Relaxed point defects in Pt5Cd3 (Cmmm)

Each is one defect in a periodic cell, named by the atoms that it adds and removes. Nearby atoms may have rearranged, and its site needn't be the most stable one. Unless it was free, the lattice is the bulk crystal's, which may come from another functional.

One interstitial B atom (BCd6Pt10), relaxed in r2SCAN with the lattice free:
17
Lattice="-4.0671 -4.1043 -4.113 -4.0671 4.1042 -4.113 4.067 4.1043 -4.113" pbc="T T T"
Cd -4.06 2.111 -10.255
Pt -2.01 1.939 -8.193
Pt -6.103 1.99 -8.193
Pt -3.777 4.063 -8.193
Cd -0.193 4.063 -8.193
Pt 0.004 8.167 -8.193
Pt -6.039 -0.041 -6.211
Pt -2.092 -0.041 -6.16
Cd 0.007 1.911 -6.142
Cd -4.06 2.111 -6.131
Pt -1.972 4.063 -6.062
Pt 1.975 4.063 -6.113
B -1.743 -0.041 -4.08
Pt -2.036 2.031 -4.08
Pt 2.057 2.083 -4.08
Cd 0.003 4.063 -4.08
Cd 0.007 1.911 -2.018
